Relaxed structures: Pm-3n Mo3Ge(100) on Pnnm RuSb2(101)

2 cells of Mo3Ge(100) on 1 of RuSb2(101), with [01-1] along [010]; the film is strained by −3.0% and −4.0% in the plane and +2.0% along its normal. The learned potential PET-MAD placed the film on the substrate, for up to three pairs of terminations. DFT then relaxed up to 6 Å on each side of the interface, with the rest of the substrate held and the rest of the film rigid, and the same atoms of each slab alone.

The interface (10 Ge, 30 Mo, 16 Ru and 32 Sb atoms), relaxed in r2SCAN+rVV10:
88
Lattice="6.6964 0 0 0 6.7652 0 0 0 48" pbc="T T F"
Sb 2.377 2.922 7.325
Sb 0.979 6.298 7.333
Ru 3.272 0.563 7.888
Ru 0.081 3.942 7.884
Sb 5.732 1.546 8.103
Sb 4.323 4.936 8.097
Sb 2.394 1.38 10.124
Sb 0.96 4.754 10.123
Ru 6.684 2.309 10.618
Ru 3.362 5.695 10.618
Sb 4.302 3.307 11.077
Sb 5.75 6.682 11.077
Sb 0.948 3.236 12.894
Sb 2.4 6.618 12.894
Ru 0 0.809 13.407
Ru 3.348 4.191 13.407
Sb 4.296 1.765 13.921
Sb 5.748 5.147 13.921
Sb 0.948 1.721 15.714
Sb 2.4 5.103 15.714
Ru 3.348 2.677 16.227
Ru 0 6.059 16.227
Sb 4.296 0.25 16.741
Sb 5.748 3.632 16.741
Sb 0.948 0.206 18.534
Sb 2.4 3.589 18.534
Ru 3.348 1.162 19.047
Ru 0 4.544 19.047
Sb 5.748 2.118 19.561
Sb 4.296 5.5 19.561
Sb 2.4 2.074 21.354
Sb 0.948 5.456 21.354
Ru 0 3.03 21.868
Ru 3.348 6.412 21.868
Sb 5.748 0.603 22.381
Sb 4.296 3.985 22.381
Sb 2.432 0.505 24.162
Sb 0.975 3.873 24.193
Ru 0.031 1.503 24.603
Ru 3.341 4.899 24.658
Sb 4.29 2.483 25.323
Sb 5.793 5.819 25.323
Sb 1.067 1.265 26.927
Sb 2.335 4.779 27.176
Sb 4.315 0.151 27.887
Ru 3.296 2.435 28.121
Sb 5.857 3.303 28.073
Ru 6.677 5.792 28.111
Mo 0.731 1.458 29.536
Mo 4.032 4.858 29.509
Ge 2.337 3.232 30.483
Ge 5.721 6.595 30.594
Mo 3.192 0.696 30.673
Mo 4.889 2.37 30.71
Mo 6.568 4.089 30.728
Mo 1.542 5.779 30.709
Mo 0.695 1.553 31.978
Mo 4.03 4.932 31.965
Mo 4.881 0.701 33.202
Mo 3.197 2.409 33.171
Ge 5.715 3.244 33.2
Mo 1.537 4.08 33.202
Mo 6.549 5.789 33.191
Ge 2.371 6.625 33.205
Mo 0.698 1.549 34.48
Mo 4.049 4.928 34.479
Mo 3.207 0.705 35.722
Mo 4.882 2.394 35.723
Ge 2.369 3.241 35.722
Mo 6.555 4.088 35.722
Mo 1.533 5.777 35.723
Ge 5.718 6.623 35.722
Mo 0.695 1.55 37.007
Mo 4.043 4.933 37.007
Ge 5.721 3.243 38.148
Ge 2.372 6.625 38.148
Mo 4.883 0.703 38.199
Mo 3.203 2.401 38.201
Mo 1.535 4.086 38.199
Mo 6.551 5.784 38.201
Mo 0.697 1.551 39.624
Mo 4.045 4.934 39.624
Mo 3.204 0.702 40.506
Mo 4.888 2.399 40.507
Mo 6.552 4.085 40.506
Mo 1.54 5.782 40.507
Ge 2.368 3.24 40.738
Ge 5.716 6.623 40.738

The strained slab of Pm-3n Mo3Ge(100) alone (10 Ge and 30 Mo atoms), relaxed in r2SCAN+rVV10:
40
Lattice="6.6964 0 0 0 6.7652 0 0 0 25.6" pbc="T T F"
Mo 0.79 1.497 7.247
Mo 4.087 4.928 7.247
Ge 2.429 3.221 8.128
Ge 5.777 6.604 8.122
Mo 3.259 0.68 8.386
Mo 4.948 2.377 8.375
Mo 6.605 4.063 8.373
Mo 1.599 5.758 8.388
Mo 0.756 1.528 9.597
Mo 4.105 4.91 9.597
Mo 4.948 0.672 10.821
Mo 3.258 2.379 10.823
Mo 1.603 4.058 10.821
Mo 6.609 5.765 10.823
Ge 5.779 3.219 10.855
Ge 2.43 6.601 10.867
Mo 0.753 1.53 12.137
Mo 4.107 4.907 12.137
Mo 3.268 0.682 13.366
Mo 4.942 2.372 13.367
Ge 2.43 3.218 13.366
Mo 6.616 4.065 13.366
Mo 1.594 5.754 13.367
Ge 5.779 6.601 13.366
Mo 0.756 1.527 14.651
Mo 4.104 4.91 14.651
Mo 4.944 0.68 15.843
Mo 3.264 2.378 15.845
Ge 5.782 3.22 15.792
Mo 1.596 4.063 15.843
Mo 6.612 5.761 15.845
Ge 2.433 6.602 15.792
Mo 0.758 1.528 17.268
Mo 4.106 4.911 17.268
Mo 3.265 0.679 18.15
Mo 4.949 2.376 18.151
Mo 6.613 4.061 18.15
Mo 1.601 5.759 18.151
Ge 2.429 3.217 18.382
Ge 5.777 6.6 18.382

The interface (10 Ge, 30 Mo, 16 Ru and 32 Sb atoms), relaxed in r2SCAN+rVV10:
88
Lattice="6.6964 0 0 0 6.7652 0 0 0 48" pbc="T T F"
Sb 2.377 2.922 7.185
Sb 0.979 6.298 7.193
Ru 3.272 0.563 7.747
Ru 0.081 3.942 7.743
Sb 5.732 1.546 7.962
Sb 4.323 4.936 7.956
Sb 2.394 1.38 9.984
Sb 0.96 4.754 9.983
Ru 6.684 2.309 10.478
Ru 3.362 5.695 10.478
Sb 4.302 3.307 10.937
Sb 5.75 6.682 10.937
Sb 0.948 3.236 12.753
Sb 2.4 6.618 12.753
Ru 0 0.809 13.267
Ru 3.348 4.191 13.267
Sb 4.296 1.765 13.78
Sb 5.748 5.147 13.78
Sb 0.948 1.721 15.574
Sb 2.4 5.103 15.574
Ru 3.348 2.677 16.087
Ru 0 6.059 16.087
Sb 4.296 0.25 16.6
Sb 5.748 3.632 16.6
Sb 0.948 0.206 18.394
Sb 2.4 3.589 18.394
Ru 3.348 1.162 18.907
Ru 0 4.544 18.907
Sb 5.748 2.118 19.421
Sb 4.296 5.5 19.421
Sb 2.4 2.074 21.214
Sb 0.948 5.456 21.214
Ru 0 3.03 21.727
Ru 3.348 6.412 21.727
Sb 5.748 0.603 22.241
Sb 4.296 3.985 22.241
Sb 2.41 0.541 24.029
Sb 0.953 3.943 24.032
Ru 0.025 1.519 24.521
Ru 3.348 4.918 24.554
Sb 4.307 2.477 25.018
Sb 5.75 5.894 25.024
Sb 1.107 2.238 26.837
Sb 2.386 5.691 27.017
Ru 3.43 3.336 27.365
Ru 0.015 6.735 27.413
Sb 5.888 4.189 27.549
Sb 4.354 0.937 27.927
Ge 2.38 2.524 29.626
Ge 5.816 5.851 29.781
Mo 6.61 1.653 29.867
Mo 4.903 3.302 29.92
Mo 3.2 5.012 29.864
Mo 1.587 6.688 29.859
Mo 4.051 0.772 30.834
Mo 0.759 4.147 30.93
Mo 1.574 1.621 32.276
Ge 5.757 2.457 32.312
Mo 3.228 3.3 32.279
Mo 4.916 5 32.291
Ge 2.413 5.86 32.314
Mo 6.581 6.691 32.272
Mo 4.083 0.779 33.488
Mo 0.734 4.155 33.487
Mo 6.592 1.617 34.794
Ge 2.408 2.464 34.795
Mo 4.918 3.31 34.794
Mo 3.244 5 34.794
Ge 5.756 5.846 34.795
Mo 1.569 6.693 34.794
Mo 4.083 0.773 36.026
Mo 0.735 4.155 36.026
Ge 5.757 2.467 37.244
Ge 2.409 5.849 37.244
Mo 1.579 1.628 37.319
Mo 3.236 3.302 37.318
Mo 4.927 5.01 37.319
Mo 6.584 6.685 37.318
Mo 4.084 0.774 38.53
Mo 0.736 4.156 38.53
Mo 6.584 1.624 39.682
Mo 4.927 3.314 39.686
Mo 3.236 5.006 39.682
Mo 1.578 6.697 39.686
Ge 2.407 2.468 40.139
Ge 5.755 5.851 40.139
Mo 4.073 0.781 40.894
Mo 0.725 4.163 40.894

The strained slab of Pm-3n Mo3Ge(100) alone (10 Ge and 30 Mo atoms), relaxed in r2SCAN+rVV10:
40
Lattice="6.6964 0 0 0 6.7652 0 0 0 25.6" pbc="T T F"
Ge 2.436 2.502 7.097
Ge 5.784 5.885 7.097
Mo 6.617 1.657 7.418
Mo 4.951 3.348 7.418
Mo 3.269 5.039 7.418
Mo 1.603 6.73 7.418
Mo 4.11 0.811 8.291
Mo 0.762 4.193 8.291
Mo 1.609 1.665 9.736
Mo 3.263 3.338 9.736
Mo 4.957 5.048 9.736
Mo 6.611 6.721 9.736
Ge 5.785 2.502 9.792
Ge 2.436 5.884 9.792
Mo 4.111 0.81 10.936
Mo 0.762 4.193 10.936
Mo 6.621 1.655 12.26
Ge 2.437 2.502 12.261
Mo 4.947 3.349 12.259
Mo 3.273 5.038 12.26
Ge 5.785 5.884 12.261
Mo 1.599 6.731 12.259
Mo 4.112 0.811 13.492
Mo 0.764 4.193 13.492
Ge 5.786 2.505 14.709
Ge 2.438 5.888 14.709
Mo 1.608 1.666 14.784
Mo 3.265 3.34 14.784
Mo 4.957 5.048 14.784
Mo 6.614 6.723 14.784
Mo 4.113 0.812 15.996
Mo 0.765 4.194 15.996
Mo 6.613 1.662 17.147
Mo 3.265 5.044 17.147
Mo 4.956 3.352 17.151
Mo 1.608 6.735 17.151
Ge 2.436 2.506 17.604
Ge 5.784 5.889 17.604
Mo 4.102 0.819 18.359
Mo 0.754 4.201 18.359
